Relaxed structures from a DFT study of COOH adsorbed on Si-terminated NiSi2(111)

They can include metastable forms and reference structures, such as a clean host or a free molecule. Learned potentials proposed many of the starting structures, and made any amorphous part.

A slab (CHNi36O2Si72), relaxed in rev-vdW-DF2 with the first 54 atoms held:
112
Lattice="11.5344 0 0 -5.7672 9.9891 0 0 0 27.5" pbc="T T F"
Si 0 2.22 6
Si 3.845 2.22 6
Si 7.69 2.22 6
Si -1.922 5.55 6
Si 1.922 5.55 6
Si 5.767 5.55 6
Si -3.845 8.879 6
Si 0 8.879 6
Si 3.845 8.879 6
Ni 1.922 1.11 6.785
Ni 5.767 1.11 6.785
Ni 9.612 1.11 6.785
Ni 0 4.44 6.785
Ni 3.845 4.44 6.785
Ni 7.69 4.44 6.785
Ni -1.922 7.769 6.785
Ni 1.922 7.769 6.785
Ni 5.767 7.769 6.785
Si 0 0 7.57
Si 3.845 0 7.57
Si 7.69 0 7.57
Si -1.922 3.33 7.57
Si 1.922 3.33 7.57
Si 5.767 3.33 7.57
Si -3.845 6.659 7.57
Si 0 6.659 7.57
Si 3.845 6.659 7.57
Si 1.922 1.11 9.139
Si 5.767 1.11 9.139
Si 9.612 1.11 9.139
Si 0 4.44 9.139
Si 3.845 4.44 9.139
Si 7.69 4.44 9.139
Si -1.922 7.769 9.139
Si 1.922 7.769 9.139
Si 5.767 7.769 9.139
Ni 0 0 9.924
Ni 3.845 0 9.924
Ni 7.69 0 9.924
Ni -1.922 3.33 9.924
Ni 1.922 3.33 9.924
Ni 5.767 3.33 9.924
Ni -3.845 6.659 9.924
Ni 0 6.659 9.924
Ni 3.845 6.659 9.924
Si 0 2.22 10.709
Si 3.845 2.22 10.709
Si 7.69 2.22 10.709
Si -1.922 5.55 10.709
Si 1.922 5.55 10.709
Si 5.767 5.55 10.709
Si -3.845 8.879 10.709
Si 0 8.879 10.709
Si 3.845 8.879 10.709
Si -1.889 3.31 12.274
Si 1.955 3.309 12.273
Si 5.801 3.31 12.278
Si -3.812 6.639 12.275
Si 0.035 6.642 12.263
Si 3.881 6.64 12.274
Si -5.734 9.969 12.276
Si -1.889 9.97 12.273
Si 1.957 9.972 12.273
Ni 0.035 2.203 13.063
Ni 3.879 2.197 13.062
Ni 7.726 2.2 13.069
Ni -1.878 5.534 13.055
Ni 1.953 5.532 13.055
Ni 5.805 5.528 13.07
Ni -3.805 8.856 13.061
Ni 0.037 8.854 13.059
Ni 3.877 8.857 13.06
Si 5.806 1.085 13.841
Si 3.879 4.419 13.83
Si 7.736 4.421 13.835
Si 1.957 1.085 13.853
Si 9.653 1.084 13.854
Si 0.04 4.42 13.854
Si -1.882 7.748 13.855
Si 1.961 7.747 13.857
Si 5.805 7.751 13.854
Si 0.055 2.193 15.447
Si -1.862 5.521 15.433
Si 1.977 5.519 15.433
Si -3.785 8.841 15.447
Si 3.896 8.842 15.444
Si 0.057 8.853 15.438
Si 3.883 2.177 15.456
Si 7.754 2.185 15.466
Si 5.824 5.521 15.472
Ni 5.821 1.078 16.131
Ni 3.888 4.407 16.111
Ni 7.764 4.415 16.119
Ni 1.966 1.069 16.163
Ni 9.674 1.072 16.161
Ni 0.058 4.411 16.163
Ni -1.861 7.739 16.164
Ni 1.978 7.736 16.167
Ni 5.822 7.742 16.162
Si -1.874 3.304 16.894
Si 1.989 3.303 16.893
Si 5.823 3.307 16.885
Si -3.788 6.618 16.898
Si 0.056 6.628 16.864
Si 3.903 6.607 16.902
Si -5.715 9.953 16.874
Si -1.857 9.967 16.896
Si 1.967 9.964 16.895
C 5.903 3.56 18.816
O 5.485 4.551 19.38
O 6.522 2.541 19.47
H 6.563 2.791 20.42

A slab (CHNi36O2Si72), relaxed in rev-vdW-DF2 with the first 54 atoms held:
112
Lattice="11.5344 0 0 -5.7672 9.9891 0 0 0 27.5" pbc="T T F"
Si 0 2.22 6
Si 3.845 2.22 6
Si 7.69 2.22 6
Si -1.922 5.55 6
Si 1.922 5.55 6
Si 5.767 5.55 6
Si -3.845 8.879 6
Si 0 8.879 6
Si 3.845 8.879 6
Ni 1.922 1.11 6.785
Ni 5.767 1.11 6.785
Ni 9.612 1.11 6.785
Ni 0 4.44 6.785
Ni 3.845 4.44 6.785
Ni 7.69 4.44 6.785
Ni -1.922 7.769 6.785
Ni 1.922 7.769 6.785
Ni 5.767 7.769 6.785
Si 0 0 7.57
Si 3.845 0 7.57
Si 7.69 0 7.57
Si -1.922 3.33 7.57
Si 1.922 3.33 7.57
Si 5.767 3.33 7.57
Si -3.845 6.659 7.57
Si 0 6.659 7.57
Si 3.845 6.659 7.57
Si 1.922 1.11 9.139
Si 5.767 1.11 9.139
Si 9.612 1.11 9.139
Si 0 4.44 9.139
Si 3.845 4.44 9.139
Si 7.69 4.44 9.139
Si -1.922 7.769 9.139
Si 1.922 7.769 9.139
Si 5.767 7.769 9.139
Ni 0 0 9.924
Ni 3.845 0 9.924
Ni 7.69 0 9.924
Ni -1.922 3.33 9.924
Ni 1.922 3.33 9.924
Ni 5.767 3.33 9.924
Ni -3.845 6.659 9.924
Ni 0 6.659 9.924
Ni 3.845 6.659 9.924
Si 0 2.22 10.709
Si 3.845 2.22 10.709
Si 7.69 2.22 10.709
Si -1.922 5.55 10.709
Si 1.922 5.55 10.709
Si 5.767 5.55 10.709
Si -3.845 8.879 10.709
Si 0 8.879 10.709
Si 3.845 8.879 10.709
Si -1.889 3.31 12.272
Si 1.955 3.31 12.263
Si 5.803 3.311 12.274
Si -3.811 6.64 12.277
Si 0.034 6.642 12.274
Si 3.879 6.641 12.274
Si -5.734 9.97 12.272
Si -1.888 9.969 12.274
Si 1.957 9.97 12.278
Ni 0.041 2.202 13.06
Ni 3.874 2.203 13.054
Ni 7.728 2.199 13.068
Ni -1.882 5.526 13.06
Ni 1.958 5.52 13.054
Ni 5.8 5.527 13.063
Ni -3.81 8.864 13.06
Ni 0.037 8.859 13.069
Ni 3.883 8.86 13.066
Si 5.8 1.092 13.831
Si 9.655 1.09 13.844
Si 1.962 7.74 13.831
Si 1.961 1.089 13.856
Si 0.039 4.418 13.857
Si 3.882 4.416 13.855
Si 7.73 4.422 13.854
Si -1.888 7.745 13.853
Si 5.81 7.746 13.852
Si 0.053 2.187 15.438
Si 3.897 2.189 15.432
Si -1.86 5.518 15.445
Si 1.977 5.515 15.432
Si 5.819 5.515 15.447
Si -3.785 8.854 15.444
Si 7.746 2.199 15.461
Si 0.049 8.843 15.47
Si 3.912 8.842 15.458
Ni 5.81 1.089 16.113
Ni 9.673 1.081 16.14
Ni 1.982 7.722 16.112
Ni 1.977 1.081 16.167
Ni 0.058 4.407 16.167
Ni 3.898 4.406 16.164
Ni 7.748 4.417 16.161
Ni -1.873 7.733 16.161
Ni 5.833 7.734 16.159
Si -1.868 3.29 16.894
Si 1.979 3.299 16.866
Si 5.822 3.287 16.894
Si -3.787 6.629 16.875
Si 0.068 6.64 16.906
Si 3.89 6.634 16.893
Si 1.964 9.947 16.875
Si -5.72 9.961 16.894
Si -1.853 9.963 16.905
C 1.835 9.899 18.828
H 9.2 0.96 18.897
O 0.932 9.315 19.381
O 8.559 0.561 19.532

A slab (CHNi36O2Si72), relaxed in rev-vdW-DF2 with the first 54 atoms held:
112
Lattice="11.5344 0 0 -5.7672 9.9891 0 0 0 27.5" pbc="T T F"
Si 0 2.22 6
Si 3.845 2.22 6
Si 7.69 2.22 6
Si -1.922 5.55 6
Si 1.922 5.55 6
Si 5.767 5.55 6
Si -3.845 8.879 6
Si 0 8.879 6
Si 3.845 8.879 6
Ni 1.922 1.11 6.785
Ni 5.767 1.11 6.785
Ni 9.612 1.11 6.785
Ni 0 4.44 6.785
Ni 3.845 4.44 6.785
Ni 7.69 4.44 6.785
Ni -1.922 7.769 6.785
Ni 1.922 7.769 6.785
Ni 5.767 7.769 6.785
Si 0 0 7.57
Si 3.845 0 7.57
Si 7.69 0 7.57
Si -1.922 3.33 7.57
Si 1.922 3.33 7.57
Si 5.767 3.33 7.57
Si -3.845 6.659 7.57
Si 0 6.659 7.57
Si 3.845 6.659 7.57
Si 1.922 1.11 9.139
Si 5.767 1.11 9.139
Si 9.612 1.11 9.139
Si 0 4.44 9.139
Si 3.845 4.44 9.139
Si 7.69 4.44 9.139
Si -1.922 7.769 9.139
Si 1.922 7.769 9.139
Si 5.767 7.769 9.139
Ni 0 0 9.924
Ni 3.845 0 9.924
Ni 7.69 0 9.924
Ni -1.922 3.33 9.924
Ni 1.922 3.33 9.924
Ni 5.767 3.33 9.924
Ni -3.845 6.659 9.924
Ni 0 6.659 9.924
Ni 3.845 6.659 9.924
Si 0 2.22 10.709
Si 3.845 2.22 10.709
Si 7.69 2.22 10.709
Si -1.922 5.55 10.709
Si 1.922 5.55 10.709
Si 5.767 5.55 10.709
Si -3.845 8.879 10.709
Si 0 8.879 10.709
Si 3.845 8.879 10.709
Si -1.889 3.311 12.273
Si 1.957 3.31 12.274
Si 5.801 3.311 12.278
Si -3.814 6.64 12.274
Si 0.031 6.641 12.263
Si 3.879 6.64 12.274
Si -5.734 9.97 12.276
Si -1.89 9.972 12.274
Si 1.957 9.97 12.273
Ni 0.036 2.204 13.062
Ni 3.881 2.201 13.07
Ni 7.729 2.199 13.062
Ni -1.883 5.533 13.059
Ni 1.95 5.534 13.054
Ni 5.803 5.528 13.07
Ni -3.806 8.857 13.06
Ni 0.035 8.852 13.056
Ni 3.878 8.856 13.063
Si 5.807 1.084 13.832
Si 3.876 4.422 13.832
Si 7.731 4.418 13.841
Si 1.958 1.086 13.854
Si 9.655 1.086 13.852
Si 0.036 4.42 13.855
Si -1.884 7.748 13.857
Si 1.958 7.748 13.854
Si 5.807 7.751 13.855
Si 0.059 2.195 15.446
Si -1.873 5.517 15.438
Si 1.97 5.521 15.431
Si -3.784 8.846 15.445
Si 0.054 8.849 15.434
Si 3.897 8.843 15.447
Si 3.897 2.187 15.471
Si 7.764 2.178 15.453
Si 5.821 5.525 15.468
Ni 5.83 1.071 16.115
Ni 3.881 4.42 16.116
Ni 7.748 4.404 16.131
Ni 1.975 1.074 16.162
Ni 9.682 1.071 16.161
Ni 0.051 4.412 16.164
Ni -1.866 7.738 16.167
Ni 1.973 7.739 16.163
Ni 5.825 7.745 16.164
Si -1.88 3.302 16.895
Si 1.983 3.305 16.898
Si 5.814 3.295 16.885
Si -3.791 6.614 16.896
Si 0.054 6.629 16.865
Si 3.896 6.62 16.895
Si -5.707 9.957 16.874
Si -1.851 9.972 16.902
Si 1.968 9.966 16.893
C 5.536 3.273 18.814
O 4.898 2.416 19.39
O 6.084 4.342 19.451
H 5.843 4.268 20.401

A slab (CHNi36O2Si72), relaxed in rev-vdW-DF2 with the first 54 atoms held:
112
Lattice="11.5344 0 0 -5.7672 9.9891 0 0 0 27.5" pbc="T T F"
Si 0 2.22 6
Si 3.845 2.22 6
Si 7.69 2.22 6
Si -1.922 5.55 6
Si 1.922 5.55 6
Si 5.767 5.55 6
Si -3.845 8.879 6
Si 0 8.879 6
Si 3.845 8.879 6
Ni 1.922 1.11 6.785
Ni 5.767 1.11 6.785
Ni 9.612 1.11 6.785
Ni 0 4.44 6.785
Ni 3.845 4.44 6.785
Ni 7.69 4.44 6.785
Ni -1.922 7.769 6.785
Ni 1.922 7.769 6.785
Ni 5.767 7.769 6.785
Si 0 0 7.57
Si 3.845 0 7.57
Si 7.69 0 7.57
Si -1.922 3.33 7.57
Si 1.922 3.33 7.57
Si 5.767 3.33 7.57
Si -3.845 6.659 7.57
Si 0 6.659 7.57
Si 3.845 6.659 7.57
Si 1.922 1.11 9.139
Si 5.767 1.11 9.139
Si 9.612 1.11 9.139
Si 0 4.44 9.139
Si 3.845 4.44 9.139
Si 7.69 4.44 9.139
Si -1.922 7.769 9.139
Si 1.922 7.769 9.139
Si 5.767 7.769 9.139
Ni 0 0 9.924
Ni 3.845 0 9.924
Ni 7.69 0 9.924
Ni -1.922 3.33 9.924
Ni 1.922 3.33 9.924
Ni 5.767 3.33 9.924
Ni -3.845 6.659 9.924
Ni 0 6.659 9.924
Ni 3.845 6.659 9.924
Si 0 2.22 10.709
Si 3.845 2.22 10.709
Si 7.69 2.22 10.709
Si -1.922 5.55 10.709
Si 1.922 5.55 10.709
Si 5.767 5.55 10.709
Si -3.845 8.879 10.709
Si 0 8.879 10.709
Si 3.845 8.879 10.709
Si -1.889 3.311 12.278
Si 1.955 3.311 12.274
Si 5.8 3.31 12.273
Si -3.808 6.64 12.274
Si 0.033 6.639 12.275
Si 3.881 6.641 12.264
Si -5.733 9.972 12.274
Si -1.889 9.97 12.276
Si 1.955 9.97 12.273
Ni 0.037 2.201 13.069
Ni 3.88 2.204 13.062
Ni 7.723 2.199 13.062
Ni -1.885 5.528 13.07
Ni 1.967 5.534 13.055
Ni 5.801 5.532 13.059
Ni -3.812 8.857 13.06
Ni 0.039 8.856 13.062
Ni 3.881 8.852 13.056
Si 9.65 1.084 13.832
Si 0.046 4.422 13.835
Si 7.726 4.418 13.84
Si 1.964 1.086 13.853
Si 5.802 1.086 13.853
Si 3.885 4.42 13.854
Si 1.963 7.748 13.854
Si 5.805 7.748 13.857
Si -1.885 7.751 13.855
Si 3.899 2.195 15.447
Si 1.984 5.52 15.432
Si 5.827 5.518 15.438
Si -3.794 8.845 15.444
Si 0.06 8.843 15.447
Si 3.901 8.849 15.433
Si 0.061 2.186 15.468
Si 7.728 2.178 15.456
Si -1.864 5.524 15.469
Ni 9.663 1.071 16.114
Ni 0.074 4.418 16.119
Ni 7.742 4.406 16.129
Ni 1.983 1.073 16.16
Ni 5.811 1.071 16.163
Ni 3.905 4.411 16.164
Ni -1.868 7.745 16.164
Ni 1.983 7.738 16.163
Ni 5.822 7.738 16.167
Si -1.859 3.295 16.885
Si 1.971 3.304 16.897
Si 5.835 3.303 16.897
Si -3.79 6.615 16.897
Si 0.058 6.619 16.896
Si 3.901 6.629 16.864
Si -5.728 9.971 16.899
Si -1.872 9.957 16.874
Si 1.989 9.966 16.894
C -1.624 3.267 18.82
O -1.043 2.381 19.412
O -2.128 4.366 19.441
H -1.908 4.288 20.396
